Relaxed point defects in YHfZr2N4 (Cmmm)

Each is one defect in a periodic cell, named by the atoms that it adds and removes. Nearby atoms may have rearranged, and its site needn't be the most stable one. Unless it was free, the lattice is the bulk crystal's, which may come from another functional.

One N vacancy (Hf8N31Y8Zr16), relaxed in r2SCAN:
63
Lattice="0 6.572 -6.5367 0 6.572 6.5367 9.2769 0 0" pbc="T T T"
N 4.647 5.033 -4.894
Zr 6.958 4.95 -4.917
N 4.647 8.111 -4.894
Zr 6.958 8.194 -4.917
N 2.246 3.286 -3.268
Y 4.658 3.286 -3.268
N 7.038 3.286 -3.268
Hf 9.256 3.286 -3.268
Y 0.014 6.572 -3.291
Hf 4.614 6.572 -3.296
N 6.878 6.572 -3.263
N 2.394 6.572 -3.249
Zr 2.318 1.71 -1.695
Zr 2.318 11.434 -1.695
N 9.263 1.762 -1.638
N 9.276 4.824 -1.635
Zr 2.323 4.916 -1.646
N 4.641 5.038 -1.632
Zr 6.955 4.966 -1.606
N 4.641 8.106 -1.632
Zr 2.323 8.228 -1.646
Zr 6.955 8.178 -1.606
N 9.276 8.32 -1.635
N 9.263 11.382 -1.638
Hf 4.71 0 0
N 6.887 0 0
Y 9.241 0 0
Hf 0.01 3.265 0
N 2.238 3.313 0
Y 4.621 3.261 0
N 7.032 3.295 0
N 2.395 6.572 0
Hf 4.653 6.572 0
N 6.883 6.572 0
Y 9.266 6.572 0
N 2.238 9.831 0
N 7.032 9.849 0
Hf 0.01 9.879 0
Y 4.621 9.883 0
N 9.263 1.762 1.638
N 9.276 4.824 1.635
Zr 2.323 4.916 1.646
N 4.641 5.038 1.632
Zr 6.955 4.966 1.606
N 4.641 8.106 1.632
Zr 2.323 8.228 1.646
Zr 6.955 8.178 1.606
N 9.276 8.32 1.635
N 9.263 11.382 1.638
Zr 2.318 1.71 1.695
Zr 2.318 11.434 1.695
N 2.394 6.572 3.249
N 2.246 3.286 3.268
Y 4.658 3.286 3.268
N 7.038 3.286 3.268
Hf 9.256 3.286 3.268
Y 0.014 6.572 3.291
Hf 4.614 6.572 3.296
N 6.878 6.572 3.263
N 4.647 5.033 4.894
Zr 6.958 4.95 4.917
N 4.647 8.111 4.894
Zr 6.958 8.194 4.917
